Relaxed surfaces of P4TlIn3 (P-43m)

Miller indices refer to the conventional cell with roughly a = 5.9 Å. A slab's termination, or an adsorbate's site, needn't be the most stable one. Unless it was free, the lattice is the bulk crystal's, which may come from another functional.

A (110) slab (9 In, 12 P and 3 Tl atoms), relaxed in r2SCAN+rVV10 with the first 8 atoms held:
24
Lattice="5.9164 0 0 0 8.3671 0 0 0 24.8873" pbc="T T F"
In 0 0 11.384
P 4.417 2.063 11.384
Tl 0 4.184 11.384
P 4.417 6.304 11.384
P 1.499 0 13.447
In 2.958 2.092 13.475
P 1.499 4.184 13.504
In 2.958 6.275 13.475
P 4.252 2.134 6.985
P 4.252 6.233 6.985
Tl 5.515 0 7.611
In 5.531 4.184 7.655
In 2.997 2.087 9.225
In 2.997 6.28 9.225
P 1.529 0 9.329
P 1.538 4.184 9.272
P 4.451 2.115 15.556
In 0.033 4.184 15.635
P 4.451 6.252 15.556
Tl 0.059 0 15.662
In 2.572 2.101 17.234
In 2.572 6.266 17.234
P 1.375 0 17.935
P 1.309 4.184 17.863

A (100) slab (18 In, 24 P and 6 Tl atoms), relaxed in r2SCAN+rVV10:
48
Lattice="5.9164 0 0 0 11.8329 0 0 0 32.1493" pbc="T T F"
Tl 0.53 1.638 7.035
In 2.926 8.858 8.407
P 4.61 7.162 8.527
P 1.242 10.55 8.626
P 3.835 2.058 8.74
P 2.172 3.59 8.673
In 3.066 5.655 10.05
In 5.882 8.796 10.145
In 2.883 0.113 10.173
In 0.032 2.894 10.214
P 1.557 7.274 11.477
P 4.361 10.308 11.548
P 4.523 4.391 11.701
P 1.393 1.396 11.763
In 2.943 8.78 13.038
In 2.971 2.897 13.094
Tl 0.08 5.922 13.148
Tl 5.842 11.683 13.189
P 4.381 1.419 14.633
P 1.537 4.364 14.62
P 4.425 7.379 14.598
P 1.491 10.204 14.61
In 0.012 2.884 16.038
In 3.009 5.841 16.076
In 5.905 8.8 16.111
In 2.908 11.758 16.074
P 4.425 4.287 17.539
P 1.535 7.336 17.517
P 4.38 10.281 17.529
P 1.491 1.462 17.551
Tl 5.837 0.006 19.002
Tl 0.074 5.766 18.96
In 2.974 2.864 19.111
In 2.945 8.814 19.055
P 4.524 7.312 20.387
P 1.393 10.308 20.449
P 1.555 4.392 20.602
P 4.36 1.357 20.672
In 5.884 8.81 21.935
In 0.035 2.88 22.004
In 3.033 6.03 21.976
In 2.851 11.572 22.099
P 2.081 7.974 23.409
P 4.674 4.633 23.523
P 3.745 9.507 23.476
P 1.306 1.246 23.622
In 2.991 2.941 23.742
Tl 5.386 7.554 25.115

A (210) slab (12 In, 16 P and 4 Tl atoms), relaxed in r2SCAN+rVV10 with the first 14 atoms held:
32
Lattice="5.9164 0 0 0 13.2295 0 0 0 24.9476" pbc="T T F"
Tl 0 2.646 10.48
In 2.958 9.261 10.48
P 1.499 11.254 11.115
P 4.417 4.657 11.151
In 2.958 0 11.803
In 0 6.615 11.803
P 1.499 1.975 12.492
P 4.417 8.572 12.456
In 2.958 3.969 13.126
Tl 0 10.584 13.126
P 1.499 5.962 13.761
P 4.417 12.595 13.797
In 0 1.323 14.449
In 2.958 7.938 14.449
Tl 0.496 8.929 7.204
P 2.211 11.782 7.483
P 1.366 3.188 8.263
P 3.822 10.408 8.28
In 2.59 0.958 8.354
In 0 11.78 9.132
In 2.53 5.069 9.499
P 1.371 7.32 9.708
P 4.556 0.592 9.859
P 1.642 9.957 15.111
P 4.292 3.211 15.227
Tl 5.476 5.519 15.478
In 2.974 12.029 15.797
P 0.89 0.184 16.627
P 4.263 7.481 16.643
In 5.544 9.68 16.568
P 5.182 12.083 17.451
In 3.317 1.657 17.653

A (331) slab (24 In, 32 P and 8 Tl atoms), relaxed in r2SCAN+rVV10 with the first 24 atoms held:
64
Lattice="8.3671 0 0 4.1835 18.2356 0 0 0 25.277" pbc="T T F"
P 2.12 8.138 11.29
P 6.247 8.138 11.29
P 4.184 17.289 11.327
P 8.367 17.302 11.272
In 2.092 0.48 11.634
In 6.275 0.48 11.634
In 4.184 9.598 11.634
Tl 8.367 9.598 11.634
P 4.184 4.825 12.629
P 6.247 13.897 12.648
P 10.487 13.897 12.648
P 8.367 4.812 12.685
In 2.092 6.239 12.992
In 6.275 6.239 12.992
In 4.184 15.356 12.992
Tl 8.367 15.356 12.992
P 2.063 1.42 14.005
P 6.304 1.42 14.005
P 4.184 10.584 13.987
P 8.367 10.571 14.042
Tl 4.184 2.879 14.349
In 8.367 2.879 14.349
In 6.275 11.997 14.349
In 10.459 11.997 14.349
P 8.367 18.022 7.04
P 4.184 18.125 6.963
Tl 4.184 12.852 7.143
In 8.367 12.993 7.474
In 2.101 0.874 7.91
In 6.266 0.874 7.91
P 4.184 5.618 8.338
P 8.367 5.686 8.268
P 6.331 14.667 8.494
P 10.403 14.667 8.494
Tl 4.184 16.234 8.825
In 8.367 16.231 8.902
In 2.092 6.681 9.242
In 6.275 6.681 9.242
P 4.184 11.394 9.784
P 2.119 2.391 9.938
P 6.248 2.391 9.938
P 8.367 11.512 9.858
In 4.184 3.858 10.208
Tl 8.367 3.871 10.17
In 6.216 12.847 10.323
In 10.518 12.847 10.323
In 8.367 8.277 15.227
P 2.293 7.208 15.425
P 6.075 7.208 15.425
P 8.367 16.355 15.471
P 4.184 16.553 15.498
In 6.382 17.919 15.857
In 10.352 17.919 15.857
In 1.889 4.963 16.469
In 6.478 4.963 16.469
In 8.367 14.06 16.521
Tl 4.184 14.171 16.521
Tl 4.184 9.398 16.594
P 6.281 12.714 16.836
P 10.453 12.714 16.836
P 8.367 3.406 16.936
P 4.184 3.251 16.956
P 3.097 1.416 17.759
P 5.271 1.416 17.759
